Relaxed point defects in InGa2AlO6 (C2/c)

Each is one defect in a periodic cell, named by the atoms that it adds and removes. Nearby atoms may have rearranged, and its site needn't be the most stable one. Unless it was free, the lattice is the bulk crystal's, which may come from another functional.

One O vacancy (Al8Ga16In8O47), relaxed in r2SCAN:
79
Lattice="-8.6807 0 -5.201 0.7476 -8.9911 -5.1961 0 -17.9822 0" pbc="T T T"
O -6.798 -21.788 -9.705
O -6.931 -18.934 -9.692
O -6.911 -9.841 -9.676
In -7.722 -7.852 -9.159
Al -8.099 -20.507 -9.1
In -8.092 -17.176 -9.133
Ga -6.466 -23.482 -8.885
Ga -6.441 -14.291 -8.855
O -4.765 -17.205 -8.458
O -4.727 -26.206 -8.437
O -4.536 -20.109 -8.179
O -4.503 -11.106 -8.184
O -7.385 -20.338 -7.39
O -7.364 -11.391 -7.394
O -2.596 -21.573 -7.06
O -7.229 -14.301 -7.121
O -2.606 -12.567 -7.064
O -7.181 -5.27 -7.11
O -7.345 -17.009 -7.046
O -7.296 -8.084 -7.022
Ga -5.486 -17.146 -6.738
Ga -5.461 -8.176 -6.707
In -3.805 -23.323 -6.492
Al -3.764 -19.977 -6.494
In -3.814 -14.332 -6.493
Al -3.76 -10.992 -6.48
Ga -2.081 -17.162 -6.262
Ga -6.8 -3.666 -6.269
Ga -6.831 -12.682 -6.231
Ga -2.062 -8.14 -6.222
O -4.96 -21.551 -5.908
O -5.101 -18.748 -5.866
O -4.985 -12.581 -5.917
O -0.346 -23.28 -5.844
O -5.089 -9.779 -5.842
O -0.16 -20.367 -5.603
O -4.975 -15.842 -5.577
O -0.193 -11.36 -5.599
O -4.903 -6.869 -5.579
O -3.027 -20.091 -4.788
O -3.032 -11.13 -4.778
O -7.77 -6.604 -4.78
O -2.854 -17.201 -4.55
O -3.006 -14.403 -4.486
O -2.828 -8.223 -4.525
O -2.972 -5.419 -4.468
O -7.545 -3.693 -4.534
Ga -1.171 -14.294 -4.199
Ga -1.14 -23.339 -4.116
Ga -5.821 -18.822 -4.139
Ga -5.846 -9.834 -4.134
Al -4.162 -15.97 -3.884
In -4.189 -12.646 -3.89
Al 0.537 -11.457 -3.885
Al -4.157 -7.003 -3.891
In -4.144 -3.648 -3.894
Ga -2.455 -18.789 -3.65
Ga -2.389 -9.828 -3.666
O -0.57 -9.919 -3.356
O -0.778 -21.707 -3.277
O -0.618 -18.885 -3.31
O -5.343 -14.421 -3.309
O -0.772 -12.736 -3.258
O -5.354 -5.401 -3.315
O -0.641 -15.655 -3.122
O -0.557 -6.667 -3.008
O -3.395 -15.852 -2.18
O -3.442 -6.874 -2.184
O -3.176 -9.776 -1.949
O -3.162 -0.762 -1.91
Ga -1.51 -3.651 -1.558
Al 0.049 -15.497 -1.498
Ga -1.509 -12.662 -1.535
In 0.179 -9.828 -1.36
In 0.165 -18.813 -1.275
Al 0.182 -6.496 -1.298
O -0.945 -16.974 -0.707
O -0.997 -8.077 -0.727
O -1.162 -5.268 -0.698
